Relaxed structures from a DFT study of CH3C(O)CHCHCHCH adsorbed on Rh(111)

They can include metastable forms and reference structures, such as a clean host or a free molecule. Learned potentials proposed many of the starting structures, and made any amorphous part.

A slab (C6H7ORh64), relaxed in rev-vdW-DF2 with the first 32 atoms held:
78
Lattice="10.7803 0 0 -5.3901 9.336 0 0 0 25" pbc="T T F"
Rh 0 1.556 6
Rh 2.695 1.556 6
Rh 5.39 1.556 6
Rh 8.085 1.556 6
Rh -1.347 3.89 6
Rh 1.347 3.89 6
Rh 4.043 3.89 6
Rh 6.738 3.89 6
Rh -2.695 6.224 6
Rh 0 6.224 6
Rh 2.695 6.224 6
Rh 5.39 6.224 6
Rh -4.043 8.558 6
Rh -1.348 8.558 6
Rh 1.348 8.558 6
Rh 4.043 8.558 6
Rh 1.347 0.778 8.2
Rh 4.043 0.778 8.2
Rh 6.738 0.778 8.2
Rh 9.433 0.778 8.2
Rh 0 3.112 8.2
Rh 2.695 3.112 8.2
Rh 5.39 3.112 8.2
Rh 8.085 3.112 8.2
Rh -1.347 5.446 8.2
Rh 1.347 5.446 8.2
Rh 4.043 5.446 8.2
Rh 6.738 5.446 8.2
Rh -2.695 7.78 8.2
Rh 0 7.78 8.2
Rh 2.695 7.78 8.2
Rh 5.39 7.78 8.2
Rh 2.686 0.001 10.364
Rh 5.388 0.008 10.37
Rh 1.339 2.33 10.366
Rh 4.041 2.347 10.377
Rh 6.734 2.345 10.372
Rh 9.43 2.331 10.363
Rh -0.007 4.668 10.362
Rh 2.715 4.661 10.392
Rh 5.39 4.677 10.369
Rh 8.065 4.671 10.367
Rh -1.363 6.997 10.361
Rh 1.355 6.992 10.36
Rh 4.043 7.01 10.373
Rh 6.724 7.011 10.372
Rh 2.705 9.329 10.392
Rh 5.391 9.328 10.367
Rh 2.676 1.542 12.514
Rh 5.375 1.523 12.527
Rh -0.018 1.592 12.533
Rh 8.066 1.572 12.53
Rh -1.364 3.897 12.527
Rh 1.314 3.89 12.524
Rh -2.677 6.233 12.519
Rh -0.015 6.226 12.525
Rh 2.638 6.227 12.518
Rh -1.365 8.551 12.533
Rh 1.331 8.555 12.531
Rh 4.02 3.844 12.59
Rh 6.73 3.883 12.634
Rh 5.372 6.21 12.573
Rh -4.031 8.559 12.637
Rh 4.01 8.587 12.682
C 5.522 8.892 14.188
O 4.671 3.675 14.526
C 5.916 5.733 14.601
C 4.697 6.497 14.606
H 0.217 0.518 14.73
C 5.875 4.251 14.659
C 4.587 7.951 14.718
H 3.792 5.937 14.882
H 6.851 6.211 14.915
H 6.869 2.485 15.409
H 3.848 8.313 15.447
C 6.805 3.559 15.632
H 7.813 3.996 15.603
H 6.396 3.678 16.652

A slab (C6H7ORh64), relaxed in rev-vdW-DF2 with the first 32 atoms held:
78
Lattice="10.7803 0 0 -5.3901 9.336 0 0 0 25" pbc="T T F"
Rh 0 1.556 6
Rh 2.695 1.556 6
Rh 5.39 1.556 6
Rh 8.085 1.556 6
Rh -1.347 3.89 6
Rh 1.347 3.89 6
Rh 4.043 3.89 6
Rh 6.738 3.89 6
Rh -2.695 6.224 6
Rh 0 6.224 6
Rh 2.695 6.224 6
Rh 5.39 6.224 6
Rh -4.043 8.558 6
Rh -1.348 8.558 6
Rh 1.348 8.558 6
Rh 4.043 8.558 6
Rh 1.347 0.778 8.2
Rh 4.043 0.778 8.2
Rh 6.738 0.778 8.2
Rh 9.433 0.778 8.2
Rh 0 3.112 8.2
Rh 2.695 3.112 8.2
Rh 5.39 3.112 8.2
Rh 8.085 3.112 8.2
Rh -1.347 5.446 8.2
Rh 1.347 5.446 8.2
Rh 4.043 5.446 8.2
Rh 6.738 5.446 8.2
Rh -2.695 7.78 8.2
Rh 0 7.78 8.2
Rh 2.695 7.78 8.2
Rh 5.39 7.78 8.2
Rh 5.39 0.009 10.358
Rh 8.097 0.002 10.383
Rh 10.76 0.012 10.391
Rh 1.325 2.329 10.38
Rh 4.031 2.337 10.36
Rh 6.743 2.336 10.363
Rh 9.425 2.334 10.37
Rh -2.689 4.66 10.363
Rh -0.001 4.662 10.36
Rh 2.683 4.676 10.361
Rh 5.388 4.698 10.393
Rh -1.351 7.004 10.355
Rh 1.344 7.011 10.362
Rh 4.038 7.02 10.374
Rh 6.729 7.012 10.354
Rh -2.731 9.328 10.399
Rh 2.716 1.562 12.525
Rh 5.371 1.566 12.531
Rh 1.367 3.903 12.518
Rh 4.029 3.9 12.521
Rh 6.692 3.904 12.509
Rh -2.655 6.22 12.508
Rh -0.01 6.22 12.524
Rh 2.655 6.218 12.511
Rh -1.333 8.561 12.525
Rh 1.319 8.585 12.526
Rh 8.044 1.597 12.649
Rh -1.386 3.903 12.6
Rh 5.423 6.219 12.561
Rh -4.012 8.52 12.58
Rh 0.057 1.558 12.659
Rh 3.971 8.562 12.661
C 8.825 2.705 14.175
O 5.882 7.412 14.342
C -0.627 2.292 14.624
C -0.175 0.937 14.695
C 4.636 7.796 14.683
C 4.254 9.172 14.704
H 8.154 3.21 14.889
H 8.664 0.049 15.145
H 0.81 0.748 15.137
H -0.009 3.049 15.124
H 3.952 5.775 15.063
C 3.841 6.789 15.474
H 2.776 7.059 15.503
H 4.229 6.783 16.509

A slab (C6H7ORh64), relaxed in rev-vdW-DF2 with the first 32 atoms held:
78
Lattice="10.7803 0 0 -5.3901 9.336 0 0 0 25" pbc="T T F"
Rh 0 1.556 6
Rh 2.695 1.556 6
Rh 5.39 1.556 6
Rh 8.085 1.556 6
Rh -1.347 3.89 6
Rh 1.347 3.89 6
Rh 4.043 3.89 6
Rh 6.738 3.89 6
Rh -2.695 6.224 6
Rh 0 6.224 6
Rh 2.695 6.224 6
Rh 5.39 6.224 6
Rh -4.043 8.558 6
Rh -1.348 8.558 6
Rh 1.348 8.558 6
Rh 4.043 8.558 6
Rh 1.347 0.778 8.2
Rh 4.043 0.778 8.2
Rh 6.738 0.778 8.2
Rh 9.433 0.778 8.2
Rh 0 3.112 8.2
Rh 2.695 3.112 8.2
Rh 5.39 3.112 8.2
Rh 8.085 3.112 8.2
Rh -1.347 5.446 8.2
Rh 1.347 5.446 8.2
Rh 4.043 5.446 8.2
Rh 6.738 5.446 8.2
Rh -2.695 7.78 8.2
Rh 0 7.78 8.2
Rh 2.695 7.78 8.2
Rh 5.39 7.78 8.2
Rh 2.676 0.019 10.389
Rh 5.382 0.009 10.357
Rh 8.075 0.005 10.352
Rh -1.328 2.316 10.395
Rh 1.332 2.325 10.38
Rh 4.021 2.334 10.386
Rh 6.735 2.343 10.371
Rh -0.006 4.661 10.355
Rh 2.691 4.671 10.366
Rh 5.387 4.693 10.39
Rh 8.08 4.666 10.361
Rh -1.361 7.01 10.36
Rh 1.349 7.002 10.361
Rh 4.041 7.02 10.357
Rh 6.726 7.01 10.367
Rh 5.382 9.334 10.385
Rh 5.402 1.563 12.524
Rh 8.071 1.553 12.533
Rh -1.362 3.893 12.526
Rh 1.324 3.916 12.507
Rh 4.045 3.889 12.517
Rh 6.734 3.896 12.54
Rh -2.672 6.201 12.522
Rh -0.012 6.227 12.515
Rh 2.66 6.205 12.536
Rh -4.013 8.536 12.539
Rh -1.331 8.546 12.523
Rh 1.313 8.568 12.517
Rh 2.712 1.563 12.602
Rh 3.959 8.561 12.6
Rh -0.007 1.538 12.732
Rh 5.399 6.23 12.689
C 4.26 7.262 14.12
O 2.284 1.788 14.588
C -4.432 8.591 14.6
C 0.236 0.54 14.677
H 3.474 6.741 14.703
C 5.582 7.345 14.665
C 0.974 1.771 14.794
H 10.009 0.527 15.109
H -3.455 8.584 15.101
H 0.776 3.883 15.195
H 5.927 6.584 15.38
H -0.67 2.915 15.63
C 0.428 2.92 15.603
H 0.816 2.835 16.634

A slab (C6H7ORh64), relaxed in rev-vdW-DF2 with the first 32 atoms held:
78
Lattice="10.7803 0 0 -5.3901 9.336 0 0 0 25" pbc="T T F"
Rh 0 1.556 6
Rh 2.695 1.556 6
Rh 5.39 1.556 6
Rh 8.085 1.556 6
Rh -1.347 3.89 6
Rh 1.347 3.89 6
Rh 4.043 3.89 6
Rh 6.738 3.89 6
Rh -2.695 6.224 6
Rh 0 6.224 6
Rh 2.695 6.224 6
Rh 5.39 6.224 6
Rh -4.043 8.558 6
Rh -1.348 8.558 6
Rh 1.348 8.558 6
Rh 4.043 8.558 6
Rh 1.347 0.778 8.2
Rh 4.043 0.778 8.2
Rh 6.738 0.778 8.2
Rh 9.433 0.778 8.2
Rh 0 3.112 8.2
Rh 2.695 3.112 8.2
Rh 5.39 3.112 8.2
Rh 8.085 3.112 8.2
Rh -1.347 5.446 8.2
Rh 1.347 5.446 8.2
Rh 4.043 5.446 8.2
Rh 6.738 5.446 8.2
Rh -2.695 7.78 8.2
Rh 0 7.78 8.2
Rh 2.695 7.78 8.2
Rh 5.39 7.78 8.2
Rh -1.346 2.344 10.368
Rh 4.037 2.336 10.355
Rh 6.74 2.336 10.356
Rh 1.341 2.35 10.362
Rh -2.69 4.683 10.381
Rh -0.009 4.671 10.37
Rh 2.686 4.674 10.357
Rh 5.393 4.67 10.365
Rh -4.033 6.997 10.372
Rh -1.349 6.985 10.389
Rh 1.328 6.991 10.381
Rh 4.036 6.995 10.362
Rh -5.368 9.324 10.39
Rh -2.696 9.331 10.355
Rh -0.029 9.315 10.399
Rh 2.687 9.335 10.359
Rh -0.018 1.531 12.508
Rh 2.701 1.599 12.508
Rh 5.396 1.573 12.526
Rh 8.073 1.552 12.531
Rh 4.031 3.893 12.525
Rh 6.739 3.87 12.525
Rh 2.71 6.242 12.519
Rh 5.353 6.206 12.514
Rh 1.357 8.582 12.527
Rh 4.034 8.556 12.523
Rh -1.338 3.851 12.65
Rh 1.34 3.863 12.604
Rh -4.048 8.603 12.565
Rh -1.375 8.614 12.581
Rh -2.74 6.173 12.668
Rh 0.024 6.282 12.661
C 0.012 3.973 14.175
O -2.767 8.41 14.336
C 0.319 5.328 14.627
C -2.06 6.12 14.708
C -0.625 6.399 14.698
C -3.06 7.139 14.679
H 0.112 3.138 14.888
H 1.285 5.484 15.126
H -0.294 7.346 15.139
H 5.632 7.567 15.068
H -2.367 5.167 15.154
H 6.148 5.904 15.504
C 6.453 6.959 15.475
H -4.134 7.296 16.51

A slab (C6H7ORh64), relaxed in rev-vdW-DF2 with the first 32 atoms held:
78
Lattice="10.7803 0 0 -5.3901 9.336 0 0 0 25" pbc="T T F"
Rh 0 1.556 6
Rh 2.695 1.556 6
Rh 5.39 1.556 6
Rh 8.085 1.556 6
Rh -1.347 3.89 6
Rh 1.347 3.89 6
Rh 4.043 3.89 6
Rh 6.738 3.89 6
Rh -2.695 6.224 6
Rh 0 6.224 6
Rh 2.695 6.224 6
Rh 5.39 6.224 6
Rh -4.043 8.558 6
Rh -1.348 8.558 6
Rh 1.348 8.558 6
Rh 4.043 8.558 6
Rh 1.347 0.778 8.2
Rh 4.043 0.778 8.2
Rh 6.738 0.778 8.2
Rh 9.433 0.778 8.2
Rh 0 3.112 8.2
Rh 2.695 3.112 8.2
Rh 5.39 3.112 8.2
Rh 8.085 3.112 8.2
Rh -1.347 5.446 8.2
Rh 1.347 5.446 8.2
Rh 4.043 5.446 8.2
Rh 6.738 5.446 8.2
Rh -2.695 7.78 8.2
Rh 0 7.78 8.2
Rh 2.695 7.78 8.2
Rh 5.39 7.78 8.2
Rh 0 0.002 10.367
Rh 2.698 0.002 10.356
Rh 5.392 0.007 10.359
Rh 8.089 0.009 10.363
Rh 1.344 2.34 10.357
Rh 9.425 2.345 10.364
Rh 4.038 2.358 10.385
Rh 6.739 2.354 10.377
Rh -2.696 4.673 10.367
Rh -0.009 4.666 10.375
Rh 2.698 4.665 10.382
Rh 5.383 4.667 10.361
Rh -1.336 6.998 10.358
Rh 1.371 6.986 10.392
Rh 4.047 6.987 10.386
Rh 6.738 6.991 10.368
Rh 2.673 1.54 12.518
Rh 5.381 1.528 12.518
Rh 8.083 1.545 12.521
Rh -0.02 1.574 12.532
Rh 1.306 3.874 12.523
Rh 0.019 6.251 12.514
Rh 5.388 6.277 12.521
Rh -4.024 8.569 12.527
Rh -1.348 8.57 12.529
Rh 1.344 8.581 12.525
Rh 4.048 8.588 12.522
Rh 6.71 3.87 12.594
Rh 2.696 6.245 12.612
Rh -2.645 6.263 12.626
Rh 3.992 3.843 12.693
Rh -1.363 3.918 12.664
C -2.287 5.019 14.192
C 5.968 4.808 14.45
H 5.885 5.926 14.499
C 7.303 4.272 14.603
O 3.243 5.929 14.571
C 4.758 4.051 14.73
C 3.442 4.636 14.78
H -1.522 5.274 14.944
H 1.362 4.082 15.01
H 4.879 3.064 15.189
H 7.43 3.374 15.223
H 2.516 2.819 15.547
C 2.337 3.901 15.5
H 2.264 4.307 16.524
